Relaxed structures: Pnnm CuSe2(010) on P6/mmm HfB2(10-11)

3 cells of CuSe2(010) on 4 of HfB2(10-11), with [101] along [1-210]; the film is strained by +2.0% and −3.5% in the plane and +1.3% along its normal. The learned potential PET-MAD placed the film on the substrate, for up to three pairs of terminations. DFT then relaxed up to 6 Å on each side of the interface, with the rest of the substrate held and the rest of the film rigid, and the same atoms of each slab alone.

The interface (48 B, 12 Cu, 24 Hf and 24 Se atoms), relaxed in r2SCAN+rVV10:
108
Lattice="-6.2656 0 0 0 -8.8179 0 0 0 38.4" pbc="T T F"
B -6.264 -6.543 6.832
B -3.131 -6.543 6.832
B -4.697 -2.134 6.832
B -1.564 -2.134 6.832
Hf -4.698 -8.393 7.089
Hf -1.565 -8.393 7.089
Hf -6.265 -3.984 7.089
Hf -3.132 -3.984 7.089
B -4.697 -5.916 7.312
B -1.565 -5.916 7.312
B -6.264 -1.507 7.312
B -3.131 -1.507 7.312
B -4.699 -4.773 8.842
B -1.566 -4.773 8.842
B -3.133 -0.364 8.842
B 0 -0.364 8.842
Hf -3.133 -6.69 9.228
Hf -0.001 -6.69 9.228
Hf -4.7 -2.281 9.228
Hf -1.567 -2.281 9.228
B -4.7 -8.605 9.527
B -1.567 -8.605 9.527
B -3.133 -4.196 9.527
B -0.001 -4.196 9.527
B -4.699 -7.491 10.978
B -1.566 -7.491 10.978
B -3.132 -3.082 10.978
B 0 -3.082 10.978
Hf -4.699 -5.002 11.329
Hf -1.566 -5.002 11.329
Hf -3.133 -0.593 11.329
Hf 0 -0.593 11.329
B -3.133 -6.935 11.678
B 0 -6.935 11.678
B -4.699 -2.526 11.678
B -1.566 -2.526 11.678
B -3.133 -5.822 13.103
B 0 -5.822 13.103
B -4.699 -1.413 13.103
B -1.566 -1.413 13.103
Hf -4.7 -7.757 13.455
Hf -1.565 -7.752 13.454
Hf -6.265 -3.345 13.46
Hf -3.135 -3.341 13.461
B -4.702 -5.258 13.808
B -1.565 -5.256 13.813
B -6.264 -0.851 13.813
B -3.135 -0.85 13.815
B -3.131 -8.557 15.274
B -0.003 -8.56 15.269
B -4.699 -4.148 15.274
B -1.572 -4.141 15.275
Hf -6.263 -6.056 15.579
Hf -3.134 -6.068 15.558
Hf -1.57 -1.656 15.584
Hf -4.704 -1.649 15.604
B -1.561 -7.986 15.949
B -4.704 -7.995 15.972
B -6.264 -3.581 15.978
B -3.146 -3.569 15.953
B -1.559 -6.854 17.3
B -4.692 -6.877 17.361
B -3.147 -2.454 17.36
B -0.007 -2.467 17.394
Hf -0.041 -8.788 17.835
Hf -4.676 -4.397 17.811
Hf -1.591 -4.375 17.828
Hf -3.106 -8.759 17.893
B -3.118 -6.319 17.897
B -1.582 -1.934 17.936
B -6.254 -6.363 17.981
B -4.715 -1.921 18.028
Se -0.035 -5.335 19.744
Se -4.762 -0.841 19.778
Cu -2.822 -6.211 19.892
Cu -1.534 -1.94 19.999
Se -1.604 -8.376 20.098
Se -3.23 -3.677 20.08
Se -3.321 -5.248 21.973
Se -0.315 -2.388 22.018
Cu -5.581 -4.494 22.087
Se -4.426 -8.629 23.724
Se -2.126 -2.626 23.742
Se -0.23 -5.636 23.952
Cu -0.339 -7.949 24.746
Cu -2.498 -4.972 24.681
Cu -4.71 -1.999 24.841
Se -2.815 -7.436 25.017
Se -4.839 -4.411 25.232
Se -0.802 -1.449 25.323
Se -5.901 -7.398 27.062
Se -1.724 -4.459 27.062
Se -3.812 -1.52 27.062
Cu -3.555 -7.951 27.803
Cu -5.644 -5.012 27.803
Cu -1.467 -2.072 27.803
Se -1.188 -8.485 28.44
Se -3.276 -5.545 28.44
Se -5.365 -2.606 28.44
Se -4.266 -8.448 30.363
Se -0.089 -5.509 30.363
Se -2.177 -2.57 30.363
Cu -0.451 -7.971 30.722
Cu -2.54 -5.031 30.722
Cu -4.628 -2.092 30.722
Se -2.655 -7.315 31.661
Se -4.744 -4.376 31.661
Se -0.567 -1.437 31.661

The strained slab of Pnnm CuSe2(010) alone (12 Cu and 24 Se atoms), relaxed in r2SCAN+rVV10:
36
Lattice="-6.2656 0 0 0 -8.8179 0 0 0 24" pbc="T T F"
Se -5.83 -7.282 6.517
Se -1.653 -4.343 6.517
Se -3.742 -1.404 6.517
Cu -3.626 -7.933 7.436
Cu -5.715 -4.994 7.436
Cu -1.538 -2.054 7.436
Se -1.208 -8.437 7.783
Se -3.296 -5.497 7.783
Se -5.385 -2.558 7.783
Se -4.383 -8.466 9.75
Se -0.206 -5.527 9.75
Se -2.294 -2.587 9.75
Cu -0.471 -7.917 10.409
Cu -2.56 -4.978 10.409
Cu -4.648 -2.039 10.409
Se -2.809 -7.36 11.099
Se -4.897 -4.421 11.099
Se -0.72 -1.481 11.099
Se -5.945 -7.365 12.865
Se -1.768 -4.426 12.865
Se -3.856 -1.486 12.865
Cu -3.599 -7.918 13.605
Cu -5.688 -4.978 13.605
Cu -1.511 -2.039 13.605
Se -1.232 -8.451 14.243
Se -3.32 -5.512 14.243
Se -5.409 -2.573 14.243
Se -4.309 -8.415 16.166
Se -0.133 -5.476 16.166
Se -2.221 -2.536 16.166
Cu -0.495 -7.937 16.525
Cu -2.584 -4.998 16.525
Cu -4.672 -2.059 16.525
Se -2.699 -7.282 17.463
Se -4.787 -4.343 17.463
Se -0.61 -1.403 17.463
